Relaxed structures: Fm-3m VH2(111) on Pm-3m YAg(111)

3 cells of VH2(111) on 1 of YAg(111), with [11-2] along [10-1]; the film is strained by −0.3% and −0.3% in the plane and +0.2% along its normal. The learned potential PET-MAD placed the film on the substrate, for up to three pairs of terminations. DFT then relaxed up to 6 Å on each side of the interface, with the rest of the substrate held and the rest of the film rigid, and the same atoms of each slab alone.

The interface (6 Ag, 24 H, 12 V and 6 Y atoms), relaxed in r2SCAN+rVV10:
48
Lattice="5.1053 0 0 -2.5527 4.4213 0 0 0 34.56" pbc="T T F"
Y 5.094 0.003 6.638
Ag -0.011 2.949 7.667
Y 2.546 1.473 8.621
Ag 5.099 0.002 9.608
Y 0.001 2.947 10.702
Ag 2.553 1.474 11.76
Y 0 0 12.802
Ag -0.006 2.957 13.85
Y 2.541 1.482 14.793
Ag 5.097 0.004 15.972
Y -0.009 2.959 17.183
Ag 2.546 1.475 17.646
H -0.798 1.516 19.169
H 1.626 2.975 19.171
H -0.857 4.343 19.172
V 3.395 0.025 19.992
V 0.861 1.459 19.998
V 3.373 2.928 19.999
H 2.542 1.469 20.591
H -0.009 2.946 20.597
H 2.543 4.417 20.563
H 0.838 1.475 21.795
H 3.399 2.945 21.797
H 0.837 4.413 21.794
V 2.542 1.471 22.409
V -0.011 2.943 22.418
V 2.541 4.417 22.41
H 4.243 1.468 23.008
H 1.694 2.945 23.008
H -0.863 4.42 23.007
H 2.546 1.472 24.22
H -0.007 2.946 24.22
H 2.545 4.419 24.22
V 4.246 1.473 24.816
V 1.694 2.947 24.816
V -0.859 4.421 24.816
H 0.844 1.471 25.428
H 3.396 2.945 25.428
H 0.844 4.419 25.428
H 4.245 1.465 26.637
H 1.692 2.939 26.637
H -0.86 4.412 26.637
V 0.843 1.466 27.168
V 3.395 2.939 27.168
V 0.843 4.413 27.168
H 2.546 1.464 27.942
H -0.006 2.938 27.942
H 2.546 4.412 27.942

The strained slab of Fm-3m VH2(111) alone (24 H and 12 V atoms), relaxed in r2SCAN+rVV10:
36
Lattice="5.1053 0 0 -2.5527 4.4213 0 0 0 22.4" pbc="T T F"
H 4.241 1.47 6.807
H 1.688 2.944 6.807
H -0.864 4.418 6.807
V 0.838 1.471 7.635
V 3.39 2.945 7.635
V 0.838 4.418 7.635
H 2.539 1.471 8.168
H -0.013 2.945 8.169
H 2.539 4.418 8.168
H 0.838 1.472 9.385
H 3.39 2.946 9.385
H 0.838 4.42 9.385
V 2.539 1.472 9.993
V -0.013 2.946 9.993
V 2.539 4.42 9.993
H 4.241 1.473 10.593
H 1.688 2.947 10.593
H -0.864 4.421 10.593
H 5.093 0.001 11.806
H 2.541 1.475 11.806
H -0.012 2.949 11.806
V 1.689 0.003 12.402
V 4.242 1.476 12.402
V 1.689 2.95 12.402
H 3.392 0.001 13.014
H 0.839 1.474 13.014
H 3.392 2.948 13.014
H 4.24 1.468 14.223
H 1.688 2.942 14.223
H -0.865 4.416 14.223
V 0.838 1.469 14.754
V 3.391 2.943 14.754
V 0.838 4.417 14.754
H 2.542 1.467 15.528
H -0.011 2.941 15.528
H 2.542 4.415 15.528

The interface (6 Ag, 24 H, 12 V and 6 Y atoms), relaxed in r2SCAN+rVV10:
48
Lattice="5.1053 0 0 -2.5527 4.4213 0 0 0 34.56" pbc="T T F"
Ag 0.001 2.954 6.532
Y 2.552 1.475 7.25
Ag 5.102 0 8.292
Y -0.002 2.948 9.377
Ag 2.548 1.476 10.318
Y 0 0 11.412
Ag 0 2.948 12.454
Y 2.553 1.462 13.524
Ag 2.541 4.414 14.492
Y -0.005 2.928 15.551
Ag 2.565 1.444 16.583
Y 2.558 4.385 17.592
H 1.766 2.891 19.209
H -0.907 4.292 19.233
H 4.325 1.272 19.278
V 3.437 2.782 20.026
V 0.922 1.391 20.059
V 0.83 4.263 20.051
H 2.595 1.333 20.628
H 0.012 2.804 20.631
H 2.581 4.291 20.662
H 3.427 2.817 21.844
H 0.872 1.332 21.859
H 0.883 4.29 21.855
V 2.578 1.341 22.467
V 0.025 2.814 22.463
V 2.579 4.283 22.458
H 4.281 1.34 23.064
H 1.724 2.811 23.067
H -0.823 4.287 23.066
H 2.58 1.34 24.277
H 0.027 2.814 24.277
H 2.58 4.287 24.277
V 4.281 1.341 24.873
V 1.728 2.815 24.873
V -0.825 4.289 24.873
H 0.878 1.339 25.485
H 3.431 2.813 25.485
H 0.878 4.287 25.485
H 4.279 1.333 26.694
H 1.727 2.807 26.694
H -0.826 4.28 26.694
V 0.877 1.334 27.225
V 3.43 2.808 27.225
V 0.877 4.281 27.225
H 2.581 1.332 27.999
H 0.028 2.806 27.999
H 2.581 4.28 27.999
